Relaxed crystal structures

LiAgF4 (C2/c), relaxed in HSE06:
{"group": "C2/c", "cell": {"a": 10.88, "b": 6.302, "c": 4.88, "beta": 113.32}, "sites": [["Li", "4e", 0, 0.1583, 0.25], ["Ag", "4c", 0.25, 0.25, 0], ["F", "8f", 0.1119, 0.1042, 0.683], ["F", "8f", 0.1295, 0.3433, 0.1708]]}

NaAgF4 (I4/mcm), relaxed in HSE06:
{"group": "I4/mcm", "cell": {"a": 5.601, "c": 10.584}, "sites": [["Na", "4a", 0, 0, 0.25], ["Ag", "4d", 0, 0.5, 0], ["F", "16l", 0.1735, 0.6735, 0.1253]]}

NaBF4 (Cmcm), relaxed in HSE06:
{"group": "Cmcm", "cell": {"a": 6.892, "b": 6.245, "c": 6.871}, "sites": [["Na", "4c", 0, 0.6539, 0.25], ["B", "4c", 0, 0.1599, 0.25], ["F", "8f", 0, 0.2916, 0.0853], ["F", "8g", 0.1647, 0.0299, 0.25]]}

HgBF4 (C2/m), relaxed in HSE06:
{"group": "I2/m", "cell": {"a": 5.009, "b": 5.343, "c": 14.023, "beta": 94.66}, "sites": [["Hg", "4i", -0.0393, 0, 0.0884], ["B", "4i", 0.0525, 0, 0.3409], ["F", "4i", 0.9261, 0, 0.245], ["F", "4i", 0.3282, 0, 0.3373], ["F", "8j", 0.9714, 0.2142, 0.3862]]}

HgGaF4 (P-1), relaxed in HSE06:
{"group": "P-1", "cell": {"a": 5.327, "b": 5.146, "c": 7.497, "alpha": 80.4, "beta": 88.06, "gamma": 89.11}, "sites": [["Hg", "2i", 0.3805, 0.8968, 0.387], ["Ga", "1a", 0, 0, 0], ["Ga", "1e", 0.5, 0.5, 0], ["F", "2i", 0.031, 0.8463, 0.2417], ["F", "2i", 0.4872, 0.543, 0.2391], ["F", "2i", 0.2101, 0.2769, 0.0476], ["F", "2i", 0.7064, 0.1877, 0.066]]}

HgInF4 (P-1), relaxed in HSE06:
{"group": "P-1", "cell": {"a": 5.866, "b": 5.564, "c": 7.318, "alpha": 76.93, "beta": 91.28, "gamma": 88.38}, "sites": [["Hg", "2i", 0.3929, 0.8611, 0.4146], ["In", "1a", 0, 0, 0], ["In", "1e", 0.5, 0.5, 0], ["F", "2i", 0.066, 0.8051, 0.2695], ["F", "2i", 0.5045, 0.5439, 0.2708], ["F", "2i", 0.2295, 0.2572, 0.0591], ["F", "2i", 0.7237, 0.1914, 0.0857]]}

CdBF4 (C2/m), relaxed in r2SCAN:
{"group": "I2/m", "cell": {"a": 4.625, "b": 5.034, "c": 14.699, "beta": 92.92}, "sites": [["Cd", "4i", 0.9446, 0, 0.0861], ["B", "4i", 0.0832, 0, 0.3345], ["F", "4i", 1.0341, 0, 0.2391], ["F", "4i", 0.3809, 0, 0.3565], ["F", "8j", 0.9613, 0.2287, 0.3706]]}

HgGaF4 (P2/m), relaxed in r2SCAN:
{"group": "P2/m", "cell": {"a": 5.342, "b": 5.198, "c": 7.194, "beta": 103.26}, "sites": [["Hg", "2m", 0.6509, 0, 0.3889], ["Ga", "1a", 0, 0, 0], ["Ga", "1e", 0.5, 0.5, 0], ["F", "2m", 0.9744, 0, 0.2564], ["F", "2n", 0.6713, 0.5, 0.2498], ["F", "4o", 0.7309, 0.2438, 0.9372]]}

BaSnF4 (P4/nmm), relaxed in HSE06:
{"group": "P4/nmm", "origin": 2, "cell": {"a": 4.366, "c": 11.589}, "sites": [["Ba", "2c", 0.25, 0.25, 0.1276], ["Sn", "2c", 0.25, 0.25, 0.6425], ["F", "2a", 0.75, 0.25, 0], ["F", "2c", 0.25, 0.25, 0.8206], ["F", "4f", 0.75, 0.25, 0.3023]]}

PbSnF4 (P4/nmm), relaxed in HSE06:
{"group": "P4/nmm", "origin": 2, "cell": {"a": 4.317, "c": 11.123}, "sites": [["Pb", "2c", 0.25, 0.25, 0.1174], ["Sn", "2c", 0.25, 0.25, 0.6487], ["F", "2a", 0.75, 0.25, 0], ["F", "2c", 0.25, 0.25, 0.8355], ["F", "4f", 0.75, 0.25, 0.2929]]}
